Relaxed point defects in MgB7 (Imma)

Each is one defect in a periodic cell, named by the atoms that it adds and removes. Nearby atoms may have rearranged, and its site needn't be the most stable one. Unless it was free, the lattice is the bulk crystal's, which may come from another functional.

One interstitial Al atom (AlB112Mg16, net moment 0.6 μB), relaxed in r2SCAN with the lattice free:
129
Lattice="-5.9697 0.0013 8.1234 5.9697 0.0013 8.1234 17.909 10.5149 0.0017" pbc="T T T"
B 11.948 7.01 0.207
B 1.424 0.861 0.331
B 7.443 4.434 0.35
B 2.986 1.521 0.918
B 11.014 5.91 1.318
B 16.95 9.862 1.323
Mg 4.49 2.658 2.043
B 8.956 4.372 2.645
B 2.986 0.902 2.671
B 15.854 9.861 2.73
B 8.008 5.89 2.761
B 9.903 5.89 2.761
Mg 12.002 7.844 2.952
B 5.978 3.787 3.115
B 1.51 0.854 3.715
B 7.486 4.432 3.701
B 14.925 8.774 3.838
B 2.986 1.779 4.297
B 2.986 3.523 4.271
B 8.956 3.506 4.279
B 7.488 6.075 4.429
B 10.423 6.075 4.429
B 13.452 6.077 4.407
B 13.453 9.707 4.419
B 16.398 9.707 4.419
B 19.42 9.71 4.442
B 11.932 6.729 4.992
B 11.934 9.046 4.989
B 17.916 9.046 4.989
Mg 5.948 2.657 5.157
B -2.046 0.675 5.381
B 2.061 0.699 5.4
B 3.911 0.699 5.4
B 3.921 4.6 5.373
B 8.021 4.594 5.386
B 9.89 4.594 5.386
B 8.956 6.131 5.484
B 14.925 9.658 5.471
Mg 13.428 7.879 6.028
Mg 16.423 7.879 6.028
Mg 10.44 7.885 6.081
B 5.973 6.137 6.689
B 11.938 6.137 6.689
B 11.916 9.651 6.673
B 17.935 9.651 6.673
B -0.905 0.69 6.761
B 0.95 0.688 6.787
B 5.021 0.688 6.787
B 5.032 4.599 6.78
B 6.899 4.597 6.786
B 11.012 4.597 6.786
Mg 8.956 2.745 6.925
Mg 2.986 2.644 7.01
B 14.925 6.74 7.113
B 8.956 6.737 7.18
B 14.925 8.983 7.164
B 7.441 6.08 7.75
B 10.47 6.08 7.75
B 13.4 6.078 7.728
B 13.33 9.703 7.694
B 16.52 9.703 7.694
B 19.391 9.702 7.75
B 0.026 1.773 7.884
B 5.946 1.773 7.884
B 5.962 3.517 7.891
B 11.933 7.011 8.33
B 11.908 8.767 8.333
B 17.943 8.767 8.333
B 1.483 0.842 8.477
B 4.489 0.842 8.477
B -1.422 0.862 8.454
B 4.498 4.435 8.474
B 7.43 4.435 8.472
B 10.482 4.435 8.472
B 8.956 3.788 9.046
Al 14.925 9.884 9.041
B 2.986 1.497 9.055
B 2.986 3.781 9.058
Mg 14.925 7.241 9.234
Mg 8.956 7.888 9.22
B 6.905 5.921 9.437
B 11.006 5.921 9.437
B 12.867 5.911 9.441
B 18.87 9.863 9.446
B 0.022 0.903 9.538
B 5.95 0.903 9.538
B 5.964 4.384 9.534
B 11.947 4.384 9.534
B 12.792 9.873 9.461
B 17.058 9.873 9.461
Mg 1.501 2.638 10.158
Mg 4.47 2.638 10.158
Mg 7.452 2.659 10.166
B 2.986 0.887 10.758
B 8.956 4.388 10.757
B 8.02 5.927 10.839
B 9.891 5.927 10.839
B 13.942 9.879 10.92
B 15.909 9.879 10.92
B 19.966 9.863 10.853
Mg 11.879 7.845 11.076
B 0.003 1.497 11.242
B 5.968 1.497 11.242
B 5.964 3.788 11.239
B 1.517 0.83 11.812
B 4.455 0.83 11.812
B -1.508 0.855 11.839
B 4.455 4.433 11.824
B 7.482 4.445 11.807
B 10.429 4.445 11.807
B 8.956 7.014 11.949
B 14.925 7.008 11.979
B 14.925 8.775 11.999
B 2.986 1.755 12.401
B 10.429 6.079 12.53
B 16.4 9.711 12.565
B 11.949 6.73 13.115
Mg 5.993 2.658 13.281
B 2.048 0.677 13.504
B 8.021 4.601 13.496
B 8.956 6.135 13.572
B 14.925 9.658 13.612
Mg 13.441 7.886 14.205
B 0.907 0.692 14.884
B 6.909 4.601 14.904
B 14.925 9.043 15.302
B 10.481 6.079 15.851
B 16.429 9.703 15.873
B 5.979 3.518 16.014

One interstitial F atom (B112FMg16), relaxed in r2SCAN with the lattice free:
129
Lattice="-5.9573 0 8.1031 5.9689 0 8.1117 17.8893 10.5215 0.0128" pbc="T T T"
B 11.911 7.035 0.237
B 7.421 4.442 0.346
B 1.45 0.801 0.369
B 2.963 1.467 0.939
B 10.981 5.951 1.351
B 16.944 9.828 1.355
Mg 4.422 2.629 2.105
B 2.956 0.846 2.633
B 8.929 4.391 2.627
B 9.854 5.923 2.74
B 15.817 9.856 2.744
Mg 11.974 7.883 2.952
B 5.94 3.825 3.09
B 1.498 0.796 3.681
B 7.462 4.465 3.672
B 14.883 8.78 3.847
B 2.965 1.723 4.259
B 2.965 3.535 4.259
B 8.929 3.522 4.265
B 7.45 6.091 4.413
B 10.392 6.079 4.422
B 13.411 6.104 4.41
B 13.414 9.688 4.417
B 16.356 9.701 4.426
B 19.374 9.675 4.414
Mg 6.646 2.629 4.978
B 11.901 6.749 4.99
B 11.903 9.018 4.994
B 17.864 9.031 4.995
B 2.043 0.631 5.373
B 3.881 0.566 5.397
B -2.075 0.654 5.375
B 7.994 4.626 5.391
B 9.851 4.604 5.383
B 8.922 6.133 5.478
B 14.886 9.646 5.482
F 5.005 2.629 5.669
Mg 10.412 7.884 6.081
Mg 13.39 7.89 6.098
Mg 16.375 7.896 6.085
B 11.906 6.131 6.687
B 5.946 6.164 6.708
B 11.909 9.616 6.712
B 17.869 9.648 6.691
B 0.915 0.648 6.767
B 4.989 0.553 6.795
B -0.945 0.651 6.772
B 6.858 4.623 6.801
B 10.981 4.607 6.78
B 4.989 4.705 6.795
Mg 3.576 2.629 6.957
Mg 9.292 2.629 7.057
B 8.925 6.742 7.176
B 14.888 6.764 7.184
B 14.888 9.038 7.18
B 10.44 6.083 7.748
B 13.382 6.081 7.744
B 19.345 9.699 7.748
B 7.416 6.087 7.754
B 13.379 9.693 7.758
B 16.403 9.697 7.753
B -0.005 1.744 7.879
B 5.954 1.721 7.925
B 5.954 3.537 7.925
B 11.915 6.998 8.323
B 11.917 8.745 8.344
B 17.878 8.782 8.327
B 1.464 0.816 8.449
B -1.478 0.813 8.466
B 4.484 0.784 8.476
B 10.449 4.445 8.474
B 4.484 4.474 8.476
B 7.419 4.457 8.48
B 2.97 1.479 9.022
B 2.97 3.779 9.022
B 8.932 3.792 9.051
Mg 8.993 7.871 9.213
Mg 14.957 7.908 9.217
B 10.983 5.923 9.431
B 12.842 5.917 9.427
B 6.875 5.951 9.443
B 12.839 9.829 9.448
B 16.946 9.856 9.435
B 18.806 9.863 9.431
B 5.953 0.846 9.535
B -0.013 0.865 9.508
B 5.953 4.412 9.535
B 11.914 4.393 9.517
Mg 1.444 2.629 10.068
Mg 4.463 2.629 10.128
Mg 7.425 2.629 10.108
B 2.972 0.867 10.73
B 8.925 4.413 10.745
B 9.858 5.936 10.836
B 13.967 5.924 10.833
B 7.997 5.951 10.835
B 13.96 9.829 10.839
B 15.821 9.844 10.84
B 19.93 9.856 10.837
Mg 11.98 7.897 11.059
B -0.017 1.433 11.194
B 5.948 1.474 11.235
B 5.948 3.784 11.235
B -1.528 0.79 11.8
B 1.505 0.793 11.775
B 4.44 0.819 11.801
B 4.44 4.439 11.801
B 7.466 4.462 11.793
B 10.398 4.469 11.809
B 8.921 7.032 11.941
B 14.884 8.747 11.945
B 14.888 7 11.955
B 2.972 1.737 12.369
B 10.393 6.107 12.522
B 16.356 9.672 12.526
B 11.909 6.762 13.101
Mg 6.382 2.629 13.249
B 2.037 0.633 13.494
B 8.012 4.628 13.485
B 9.85 4.692 13.509
B 8.913 6.172 13.567
B 14.876 9.608 13.571
Mg 13.396 7.89 14.206
B 0.9 0.635 14.904
B 6.884 4.61 14.879
B 14.894 9.015 15.291
B 10.45 6.126 15.888
B 16.413 9.654 15.892
B 5.964 3.515 15.991

One interstitial Na atom (B112Mg16Na), relaxed in r2SCAN with the lattice free:
129
Lattice="-5.9761 -0.0046 8.1351 5.9761 -0.0046 8.1351 17.9282 10.5031 -0.0059" pbc="T T T"
B 11.96 6.974 0.222
B 1.477 0.763 0.383
B 7.46 4.394 0.352
B 2.989 1.418 0.949
B 11.034 5.895 1.336
B 17.004 9.788 1.333
Mg 4.486 2.564 1.997
B 2.995 0.825 2.647
B 9 4.345 2.614
B 9.925 5.89 2.729
B 15.877 9.793 2.74
Mg 11.96 7.87 2.969
B 5.984 3.694 3.064
B 7.583 4.394 3.628
B 1.522 0.77 3.708
B 14.934 8.721 3.847
B 2.995 1.701 4.282
B 2.962 3.464 4.272
B 9.005 3.464 4.272
B 10.462 6.045 4.421
B 13.457 6.045 4.421
B 7.565 6.1 4.387
B 13.47 9.648 4.426
B 16.415 9.629 4.424
B 19.456 9.629 4.424
Mg 5.984 4.686 4.964
B 11.96 6.705 5.002
B 17.936 8.944 4.997
B 11.96 8.985 5.011
Na 5.984 2.211 5.301
B -2.045 0.609 5.391
B 2.06 0.609 5.391
B 3.922 0.605 5.406
B 3.836 4.568 5.4
B 8.132 4.568 5.4
B 9.934 4.558 5.385
B 8.997 6.105 5.484
B 14.943 9.587 5.486
Mg 10.477 7.843 6.108
Mg 13.442 7.843 6.108
Mg 16.421 7.862 6.127
B 11.96 6.083 6.7
B 11.96 9.581 6.717
B 17.936 9.585 6.701
B -0.925 0.615 6.799
B 0.94 0.615 6.799
B 5.032 0.584 6.843
B 11.032 4.547 6.798
B 5.984 6.117 6.752
B 4.993 4.567 6.876
B 6.974 4.567 6.876
Mg 2.972 2.488 7.04
Mg 8.995 2.488 7.04
B 8.978 6.697 7.19
B 14.941 6.697 7.19
B 14.938 8.986 7.193
B 7.467 6.046 7.787
B 10.489 6.026 7.76
B 13.431 6.026 7.76
B 13.429 9.632 7.781
B 16.461 9.639 7.763
B 19.41 9.639 7.763
B 0.008 1.699 7.911
B 5.984 1.686 7.94
B 5.984 3.461 7.94
B 11.96 6.951 8.342
B 11.96 8.703 8.349
B 17.936 8.719 8.341
B -1.466 0.767 8.49
B 1.481 0.767 8.49
B 4.514 0.758 8.518
B 4.507 4.396 8.521
B 7.46 4.396 8.521
B 10.484 4.39 8.487
B 3.002 1.414 9.084
B 3.001 3.726 9.067
B 8.966 3.726 9.067
Mg 8.968 7.867 9.23
Mg 14.951 7.867 9.23
B 11.021 5.877 9.45
B 12.898 5.877 9.45
B 0.008 0.827 9.542
B 11.96 4.344 9.545
B 6.909 5.89 9.471
B 12.891 9.783 9.468
B 17.004 9.796 9.453
B 18.868 9.796 9.453
B 5.984 0.818 9.571
B 5.984 4.34 9.564
Mg 1.505 2.559 10.132
Mg 4.494 2.569 10.168
Mg 7.473 2.569 10.168
B 8.944 4.34 10.749
B 2.996 0.821 10.782
B 9.871 5.89 10.838
B 14.048 5.89 10.838
B 8.018 5.886 10.864
B 14.019 9.788 10.875
B 15.886 9.801 10.87
B 19.985 9.801 10.87
Mg 11.96 7.952 11.006
B 0.008 1.435 11.215
B 5.984 1.422 11.265
B 5.984 3.732 11.252
B -1.506 0.779 11.83
B 1.521 0.779 11.83
B 4.469 0.766 11.843
B 4.484 4.393 11.828
B 7.483 4.393 11.828
B 10.36 4.39 11.763
B 8.938 6.972 11.969
B 14.981 6.972 11.969
B 14.961 8.717 11.982
B 2.996 1.697 12.417
B 10.379 6.095 12.522
B 16.425 9.643 12.561
B 11.96 6.81 13.112
Mg 5.984 2.575 13.296
B 2.069 0.601 13.542
B 8.009 4.553 13.52
B 8.946 6.101 13.62
B 14.953 9.582 13.621
Mg 13.474 7.857 14.263
B 6.911 4.542 14.933
B 0.959 0.579 14.978
B 14.957 8.981 15.328
B 10.476 6.041 15.922
B 16.466 9.628 15.916
B 5.984 3.457 16.048

One interstitial Cu atom (B112CuMg16), relaxed in r2SCAN with the lattice free:
129
Lattice="-5.974 0.0058 8.1127 5.974 0.0058 8.1127 17.9219 10.4851 0.0074" pbc="T T T"
B 11.957 6.991 0.207
B 1.426 0.858 0.342
B 7.447 4.424 0.355
B 2.986 1.537 0.925
B 11.019 5.902 1.319
B 16.955 9.833 1.329
Mg 4.49 2.642 2.038
B 8.96 4.365 2.637
B 2.986 0.902 2.654
B 15.857 9.832 2.741
B 9.9 5.887 2.751
Mg 11.971 7.894 2.959
B 5.978 3.772 3.118
B 1.515 0.834 3.69
B 7.488 4.422 3.698
B 14.934 8.75 3.856
B 2.986 1.761 4.279
B 2.986 3.509 4.265
B 8.96 3.499 4.271
B 7.489 6.061 4.424
B 10.431 6.061 4.424
B 13.46 6.064 4.409
B 13.46 9.68 4.427
B 16.408 9.68 4.427
B 19.436 9.674 4.435
B 11.94 6.719 4.987
B 11.938 9.022 4.998
B 17.93 9.022 4.998
Mg 5.952 2.626 5.154
B -2.053 0.672 5.386
B 2.058 0.68 5.379
B 3.914 0.68 5.379
B 3.918 4.585 5.374
B 8.027 4.582 5.382
B 9.893 4.582 5.382
B 8.96 6.113 5.484
B 14.934 9.627 5.495
Mg 13.428 7.863 6.047
Mg 16.44 7.863 6.047
Mg 10.448 7.866 6.084
B 5.975 6.12 6.683
B 11.945 6.12 6.683
B 11.924 9.625 6.677
B 17.945 9.625 6.677
B -0.911 0.679 6.773
B 0.946 0.681 6.778
B 5.026 0.681 6.778
B 5.039 4.587 6.78
B 6.901 4.585 6.784
B 11.019 4.585 6.784
Mg 2.986 2.627 7.003
Mg 8.96 2.701 6.96
B 14.934 6.736 7.125
B 8.96 6.722 7.175
B 14.934 8.929 7.173
B 7.446 6.065 7.747
B 10.474 6.065 7.747
B 13.412 6.065 7.731
B 13.346 9.662 7.714
B 16.522 9.662 7.714
B 19.408 9.679 7.75
B 0.025 1.764 7.888
B 5.947 1.764 7.888
B 5.965 3.51 7.895
B 11.938 6.996 8.32
B 11.913 8.752 8.324
B 17.955 8.752 8.324
B 1.486 0.836 8.468
B 4.487 0.836 8.468
B -1.428 0.864 8.455
B 4.499 4.429 8.468
B 7.438 4.431 8.47
B 10.482 4.431 8.47
B 2.986 1.5 9.05
B 2.986 3.771 9.048
B 8.96 3.78 9.044
Cu 14.934 9.884 9.009
Mg 14.934 7.369 9.226
Mg 8.96 7.879 9.21
B 6.905 5.914 9.434
B 11.015 5.914 9.434
B 12.875 5.908 9.432
B 18.887 9.839 9.441
B 0.016 0.89 9.532
B 5.956 0.89 9.532
B 5.968 4.381 9.533
B 11.952 4.381 9.533
B 12.802 9.829 9.457
B 17.066 9.829 9.457
Mg 1.496 2.632 10.144
Mg 4.477 2.632 10.144
Mg 7.456 2.648 10.151
B 2.986 0.887 10.748
B 8.96 4.384 10.743
B 8.027 5.917 10.835
B 9.893 5.917 10.835
B 13.995 5.893 10.864
B 13.96 9.826 10.884
B 15.909 9.826 10.884
B 19.985 9.838 10.854
Mg 11.923 7.899 11.071
B 0.003 1.493 11.229
B 5.969 1.493 11.229
B 5.968 3.777 11.231
B -1.516 0.839 11.803
B 1.515 0.833 11.808
B 4.457 0.833 11.808
B 4.458 4.428 11.811
B 7.486 4.438 11.801
B 10.434 4.438 11.801
B 8.96 6.998 11.952
B 14.934 6.993 11.969
B 14.934 8.753 11.981
B 2.986 1.754 12.385
B 10.434 6.07 12.522
B 16.406 9.68 12.548
B 11.954 6.725 13.1
Mg 5.995 2.632 13.267
B 2.051 0.678 13.498
B 8.028 4.591 13.487
B 8.96 6.12 13.575
B 14.934 9.629 13.598
Mg 13.446 7.872 14.196
B 0.91 0.685 14.886
B 6.907 4.593 14.893
B 14.934 9.024 15.285
B 10.482 6.071 15.844
B 16.434 9.685 15.863
B 5.981 3.516 16.008

One interstitial C atom (B112CMg16), relaxed in r2SCAN with the lattice free:
129
Lattice="-5.9534 0 8.1364 5.9522 0 8.1355 17.8583 10.5139 -0.0013" pbc="T T T"
B 11.905 6.981 0.181
B 1.47 0.821 0.383
B 7.422 4.433 0.383
B 2.975 1.484 0.95
B 16.928 9.853 1.35
Mg 4.462 2.635 2.032
Mg 11.973 7.884 2.389
B 2.973 0.88 2.644
B 8.926 4.374 2.644
B 9.862 5.895 2.747
B 15.795 9.852 2.757
B 5.951 3.772 3.13
B 1.504 0.826 3.713
B 7.457 4.428 3.713
B 14.848 8.779 3.883
B 2.968 1.758 4.271
B 2.981 3.496 4.271
B 8.921 3.496 4.27
B 10.379 5.968 4.44
B 7.468 6.065 4.44
C 11.901 7.884 4.409
B 16.341 9.702 4.438
B 19.374 9.703 4.439
B 13.429 9.802 4.44
B 11.904 6.521 5.025
B 17.857 9.049 5.021
Mg 5.952 2.641 5.158
B -2.046 0.681 5.4
B 2.043 0.681 5.4
B 3.891 0.703 5.41
B 3.907 4.574 5.4
B 7.995 4.573 5.4
B 9.844 4.551 5.41
B 8.941 6.103 5.506
B 14.868 9.666 5.506
Mg 10.476 7.884 6.106
Mg 13.329 7.884 6.109
Mg 16.35 7.884 6.082
B 5.951 6.116 6.706
B 17.857 9.653 6.705
B -0.927 0.676 6.809
B 0.923 0.676 6.809
B 5.026 0.678 6.836
B 5.025 4.578 6.809
B 6.876 4.578 6.809
B 10.978 4.576 6.836
B 11.904 6.106 6.759
B 11.904 9.662 6.759
Mg 2.976 2.629 7.055
Mg 8.929 2.625 7.054
B 8.939 6.727 7.188
B 14.869 6.729 7.188
B 14.869 9.04 7.188
B 7.43 6.062 7.767
B 10.436 6.062 7.791
B 13.373 6.065 7.792
B 13.373 9.703 7.792
B 16.379 9.705 7.767
B 19.335 9.706 7.766
B -0.002 1.751 7.941
B 5.951 3.503 7.94
B 5.951 1.746 7.959
B 17.857 8.788 8.316
B 11.904 6.997 8.369
B 11.904 8.772 8.369
B -1.475 0.826 8.495
B 1.471 0.826 8.495
B 4.48 0.823 8.518
B 4.478 4.429 8.495
B 7.424 4.428 8.494
B 10.432 4.431 8.518
B 2.974 1.484 9.085
B 2.975 3.771 9.086
B 8.926 3.77 9.085
Mg 9.136 7.884 9.203
Mg 14.793 7.884 9.211
B 18.795 9.885 9.449
B 5.012 5.887 9.453
B 6.89 5.883 9.45
B 10.974 5.915 9.486
B 12.834 5.917 9.485
B 12.834 9.851 9.485
B 16.918 9.881 9.452
B -0.003 0.881 9.564
B 5.951 0.865 9.588
B 5.95 4.373 9.563
B 11.904 4.39 9.587
Mg 1.486 2.635 10.168
Mg 4.462 2.62 10.168
Mg 7.439 2.62 10.167
B 2.975 0.88 10.78
B 8.928 4.374 10.78
B 7.992 5.894 10.883
B 9.841 5.916 10.893
B 13.965 5.916 10.893
B 13.965 9.852 10.893
B 15.815 9.873 10.882
B 19.898 9.874 10.882
Mg 11.957 7.884 11.153
B -0.002 1.515 11.26
B 5.95 1.482 11.266
B 5.95 3.74 11.26
B 4.444 0.825 11.848
B -1.515 0.863 11.84
B 1.51 0.864 11.841
B 4.438 4.392 11.84
B 7.463 4.391 11.84
B 10.397 4.429 11.848
B 8.894 6.989 12.02
B 14.913 6.989 12.02
B 14.913 8.779 12.02
B 2.981 1.759 12.407
B 7.476 5.967 12.577
B 10.387 6.066 12.574
B 16.331 9.801 12.575
B 11.903 6.72 13.158
B 17.856 9.247 13.16
Mg 5.952 2.614 13.294
B 2.058 0.704 13.547
B 8.011 4.551 13.546
B 8.914 6.102 13.642
B 14.893 9.666 13.642
Mg 13.406 7.884 14.227
B 0.923 0.677 14.973
B 6.876 4.577 14.973
B 14.891 9.041 15.324
B 10.425 6.063 15.903
B 16.388 9.706 15.926
B 5.95 3.509 16.095
